Relaxed surfaces of BeAlB4 (Cmcm)

Miller indices refer to the conventional cell with roughly a = 3.0 Å, b = 12.6 Å, c = 5.2 Å. A slab's termination, or an adsorbate's site, needn't be the most stable one. Unless it was free, the lattice is the bulk crystal's, which may come from another functional.

A (010) slab (4 Al, 16 B and 4 Be atoms), relaxed in r2SCAN+rVV10:
24
Lattice="2.975 0 0 0 5.1501 0 0 0 25.696" pbc="T T F"
Be 0 1.288 7.294
B 0 3.015 8.042
B 0 4.71 8.042
B 1.487 0.413 8.102
B 1.487 2.162 8.102
Al 1.487 3.863 9.606
Al 0 1.288 9.847
B 1.487 0.423 11.349
B 1.487 2.152 11.349
B 0 3.021 11.261
B 0 4.704 11.261
Be 1.487 3.863 12.453
Be 1.487 1.288 13.243
B 1.487 2.998 14.347
B 1.487 4.727 14.347
B 0 0.446 14.435
B 0 2.129 14.435
Al 0 3.863 15.849
Al 1.487 1.288 16.09
B 1.487 2.988 17.594
B 1.487 4.737 17.594
B 0 0.44 17.654
B 0 2.135 17.654
Be 0 3.863 18.402
